Relaxed structures: Ba0.5Sr0.5Zr0.25Sn0.75O3/SrSnO3 on KNbO3(001)

Each layer is strained to the substrate's lattice, and an alloy is one ordered cell. In a superlattice, the layers' middles were held while the interfaces relaxed.

Bulk Ba0.5Sr0.5Zr0.25Sn0.75O3, strained in its (001) plane, started from a⁻a⁻c⁺ tilts (Ba0.5Sr0.5Zr0.25Sn0.75O3), relaxed in r2SCAN:
{"group": "P-1", "cell": {"a": 5.652, "b": 5.652, "c": 8.406, "alpha": 90.02, "beta": 90.03, "gamma": 90.0}, "sites": [["Ba", "2i", 0.0081, 0.5064, 0.2524], ["O", "2i", 0.0249, 0.9822, 0.7478], ["O", "2i", 0.2172, 0.2868, 0.9984], ["O", "2i", 0.2238, 0.2764, 0.5022], ["O", "2i", 0.2849, 0.7847, 0.4762], ["O", "2i", 0.2934, 0.7886, 0.0224], ["O", "2i", 0.4838, 0.5315, 0.7485], ["Sn", "1b", 0, 0, 0.5], ["Sn", "1e", 0.5, 0.5, 0], ["Sn", "1h", 0.5, 0.5, 0.5], ["Sr", "2i", 0.4925, 0.9942, 0.7464], ["Zr", "1a", 0, 0, 0]]}

Bulk Ba0.5Sr0.5Zr0.25Sn0.75O3, strained in its (001) plane, started from a⁻a⁻c⁻ tilts (Ba0.5Sr0.5Zr0.25Sn0.75O3), relaxed in r2SCAN:
{"group": "P-1", "cell": {"a": 5.652, "b": 5.652, "c": 8.42, "alpha": 90.0, "beta": 90.0, "gamma": 90.0}, "sites": [["Ba", "2i", 0, 0.5, 0.2521], ["O", "2i", 0.0001, 0.9998, 0.2521], ["O", "2i", 0.2112, 0.2928, 0.0001], ["O", "2i", 0.2139, 0.7137, 0.5002], ["O", "2i", 0.2954, 0.2047, 0.4999], ["O", "2i", 0.3003, 0.7956, 0.9998], ["O", "2i", 0.5, 0.5004, 0.2514], ["Sn", "1b", 0, 0, 0.5], ["Sn", "1e", 0.5, 0.5, 0], ["Sn", "1h", 0.5, 0.5, 0.5], ["Sr", "2i", 0.5, 0.0001, 0.7471], ["Zr", "1a", 0, 0, 0]]}

A superlattice of the two layers (5 Ba, 72 O, 21 Sn, 19 Sr and 3 Zr atoms), relaxed in r2SCAN:
120
Lattice="5.652 0 0 0 5.652 0 0.0003 -0.0016 49.7247" pbc="T T T"
Zr 5.64 0.017 0.017
Sn 2.843 2.854 0.019
O 3.985 1.193 0.09
O 4.52 3.957 0.21
O 0.084 0.031 2.14
O 2.66 2.838 2.126
Ba 2.827 5.651 2.122
Sr 0.016 2.812 2.176
Sn 5.651 -0.001 4.218
O 4.471 1.657 4.168
Sn 2.81 2.826 4.217
O 4.039 4.43 4.167
O 1.611 1.209 4.266
O 1.147 3.982 4.282
O 5.621 0.013 6.302
O 2.874 2.825 6.307
Sr 5.633 2.811 6.299
Ba 2.826 5.643 6.3
Zr 0 -0.001 8.42
O 3.997 1.193 8.421
O 1.155 1.697 8.418
Sn 2.826 2.825 8.42
O 4.497 3.954 8.421
O 1.655 4.458 8.419
O 0.001 0 10.543
Ba 2.826 -0.001 10.542
Sr 0.001 2.825 10.549
O 2.824 2.825 10.537
Sn 0 -0.001 12.63
O 1.618 1.208 12.631
O 4.495 1.669 12.629
Sn 2.826 2.825 12.63
O 1.157 3.981 12.631
O 4.034 4.442 12.628
Sr 0 2.825 14.71
O 2.829 2.825 14.723
Ba 2.826 5.651 14.717
O 5.651 5.651 14.717
Zr 0.003 0.003 16.844
O 1.149 1.702 16.818
Sn 2.819 2.83 16.843
O 1.653 4.463 16.823
O 4 1.204 16.866
O 4.486 3.963 16.863
Sr 0.023 2.857 18.947
Ba 2.828 0.015 18.984
O 2.723 2.832 18.966
O 0.056 5.625 18.971
O 4.533 1.701 20.916
O 3.988 4.495 21.045
Sn 0 0.007 21.064
Sn 2.841 2.826 21.059
O 1.16 3.979 21.131
O 1.664 1.17 21.204
Sr 2.861 0.02 23.134
O 3.053 2.769 23.122
Sr 5.639 2.841 23.092
O 5.447 5.648 23.122
O 1.147 1.66 24.99
O 1.682 4.478 24.977
Sn 2.818 2.796 25.177
Sn 0.019 5.627 25.178
O 3.988 1.134 25.375
O 4.494 3.965 25.355
O 0.312 0.036 27.23
Sr 5.636 2.671 27.217
O 2.524 2.873 27.23
Sr 2.85 5.492 27.224
O 4.01 1.172 29.022
O 4.474 3.998 29.024
Sn 2.833 2.816 29.28
Sn 5.651 5.642 29.28
O 1.188 1.629 29.529
O 1.643 4.455 29.534
Sr 2.799 0.146 31.324
O 3.169 2.756 31.327
Sr 0.031 2.971 31.322
O 5.312 5.583 31.327
O 1.193 1.63 33.107
O 1.634 4.456 33.107
Sn 0 -0.002 33.374
Sn 2.826 2.824 33.374
O 4.019 1.193 33.641
O 4.46 4.019 33.641
O 0.348 0.063 35.418
Sr 5.623 2.673 35.418
O 2.479 2.889 35.418
Sr 2.855 5.499 35.418
O 4.019 1.193 37.194
O 4.46 4.019 37.194
Sn 0 -0.002 37.462
Sn 2.826 2.824 37.462
O 1.193 1.63 37.729
O 1.634 4.456 37.729
Sr 2.797 0.15 39.505
O 3.174 2.76 39.505
Sr 0.029 2.976 39.505
O 5.305 5.586 39.505
O 1.194 1.63 41.277
O 1.634 4.457 41.283
Sn 0 0 41.544
Sn 2.828 2.824 41.545
O 4.019 1.192 41.81
O 4.461 4.019 41.814
O 0.34 0.07 43.583
Sr 5.628 2.675 43.589
O 2.487 2.881 43.586
Sr 2.855 5.5 43.588
O 4.007 1.18 45.396
O 4.471 4.006 45.379
Sn 2.822 2.826 45.629
Sn 0.007 5.646 45.622
O 1.183 1.641 45.891
O 1.651 4.473 45.861
Sr 2.821 0.14 47.657
O 3.115 2.8 47.672
Sr 0.017 2.947 47.696
O 5.387 5.59 47.666
O 1.186 1.69 49.619
O 1.681 4.492 49.556
